Relaxed structures: Fm-3m VH2(111) on I-4 Ti3Ge(110)

5 cells of VH2(111) on 1 of Ti3Ge(110), with [1-21] along [001]; the film is strained by +0.1% and −2.6% in the plane and +0.6% along its normal. The learned potential PET-MAD placed the film on the substrate, for up to three pairs of terminations. DFT then relaxed up to 6 Å on each side of the interface, with the rest of the substrate held and the rest of the film rigid, and the same atoms of each slab alone.

The interface (8 Ge, 40 H, 24 Ti and 20 V atoms), relaxed in r2SCAN+rVV10:
92
Lattice="5.1291 0 0 2.5646 7.2015 0 0 0 35.84" pbc="T T F"
Ti 5.198 3.872 6.615
Ti 3.899 1.282 6.675
Ge 1.364 1.716 6.742
Ti 3.828 6.363 7.115
Ge 6.377 5.995 7.357
Ti 2.806 3.744 7.931
Ti 2.591 0.738 9.024
Ti 4.931 2.244 9.079
Ti 4.948 4.976 9.431
Ti 2.606 6.478 9.535
Ti 2.757 3.429 10.666
Ge 1.157 1.248 11.108
Ti 3.752 0.836 11.64
Ge 6.534 5.435 11.642
Ti 3.942 5.962 12.044
Ti 5.091 3.366 12.165
Ti 2.527 3.835 13.594
Ti 1.377 1.24 13.715
Ge 3.969 1.766 14.117
Ti 6.317 6.366 14.119
Ge 3.726 5.995 14.629
Ti 5.305 3.787 15.042
Ti 5.169 0.712 16.337
Ti 2.45 2.246 16.32
Ti 2.313 4.973 16.53
Ti 5.158 6.583 16.683
Ti 5.061 3.509 17.677
Ge 3.81 1.367 18.5
Ge 3.814 5.514 18.692
Ti 1.235 0.894 18.995
Ti 2.29 3.462 18.95
Ti 6.349 6.01 19.126
H 0.96 2.516 19.879
H 2.46 0.621 20.543
V 4.65 3.477 20.473
H 5.431 5.11 20.601
H 2.491 6.471 20.577
H 2.762 3.533 20.758
V 4.209 0.711 21.244
V 4.234 6.377 21.284
V 1.806 2.081 21.392
V 1.891 5.004 21.437
H 0.8 0.688 21.915
H 3.603 2.241 21.876
H 6.011 3.538 21.943
H 3.625 4.846 21.934
H 5.981 6.425 21.973
H 4.331 0.672 23.09
H 4.342 6.427 23.116
H 1.823 2.095 23.18
H 4.388 3.552 23.208
H 1.817 4.988 23.217
V 0.907 0.665 23.741
V 3.51 2.098 23.793
V 6.091 3.537 23.799
V 3.515 4.998 23.815
V 6.041 6.433 23.759
H 2.605 0.665 24.394
H 5.204 2.097 24.393
H 2.652 3.545 24.407
H 5.213 4.99 24.398
H 2.609 6.441 24.395
H 0.948 0.665 25.589
H 3.512 2.105 25.589
H 6.077 3.545 25.589
H 3.512 4.986 25.589
H 6.077 6.426 25.589
V 2.642 0.666 26.201
V 5.207 2.107 26.201
V 2.642 3.547 26.201
V 5.207 4.987 26.201
V 2.642 6.427 26.201
H 4.337 0.664 26.826
H 1.772 2.104 26.826
H 4.337 3.545 26.826
H 6.901 4.985 26.826
H 4.337 6.425 26.826
H 2.64 0.658 28.019
H 5.204 2.098 28.019
H 2.64 3.538 28.019
H 5.204 4.979 28.019
H 2.64 6.419 28.019
V 4.331 0.659 28.569
V 1.767 2.099 28.569
V 4.331 3.539 28.569
V 6.896 4.98 28.569
V 4.331 6.42 28.569
H 0.909 0.657 29.361
H 3.474 2.097 29.361
H 6.038 3.537 29.361
H 3.474 4.978 29.361
H 6.038 6.418 29.361

The strained slab of Fm-3m VH2(111) alone (40 H and 20 V atoms), relaxed in r2SCAN+rVV10:
60
Lattice="5.1291 0 0 2.5646 7.2015 0 0 0 22.4" pbc="T T F"
H 2.925 0.834 6.74
H 5.489 2.274 6.74
H 2.925 3.715 6.74
H 5.489 5.155 6.74
H 2.925 6.595 6.74
V 4.623 0.834 7.583
V 2.058 2.274 7.583
V 4.623 3.714 7.583
V 2.058 5.155 7.583
V 4.623 6.595 7.583
H 1.183 0.834 8.145
H 3.748 2.274 8.145
H 6.312 3.714 8.145
H 3.748 5.154 8.145
H 6.312 6.595 8.145
H 4.632 0.828 9.343
H 2.068 2.268 9.343
H 4.632 3.709 9.343
H 2.068 5.149 9.343
H 4.632 6.589 9.343
V 1.195 0.828 9.977
V 3.759 2.269 9.977
V 6.324 3.709 9.977
V 3.759 5.149 9.977
V 6.324 6.589 9.977
H 2.891 0.829 10.599
H 5.455 2.269 10.599
H 2.89 3.71 10.599
H 5.455 5.15 10.599
H 2.89 6.59 10.599
H 1.211 0.826 11.798
H 3.776 2.266 11.798
H 6.34 3.706 11.798
H 3.776 5.147 11.798
H 6.34 6.587 11.798
V 2.906 0.827 12.41
V 5.47 2.268 12.41
V 2.906 3.708 12.41
V 5.47 5.148 12.41
V 2.906 6.588 12.41
H 4.6 0.825 13.035
H 2.036 2.265 13.035
H 4.6 3.706 13.035
H 2.036 5.146 13.035
H 4.6 6.586 13.035
H 2.904 0.819 14.228
H 5.468 2.259 14.228
H 2.904 3.699 14.228
H 5.468 5.14 14.228
H 2.904 6.58 14.228
V 4.595 0.82 14.778
V 2.03 2.26 14.778
V 4.595 3.7 14.778
V 2.03 5.141 14.778
V 4.595 6.581 14.778
H 1.173 0.818 15.57
H 3.737 2.258 15.57
H 6.302 3.698 15.57
H 3.737 5.139 15.57
H 6.302 6.579 15.57
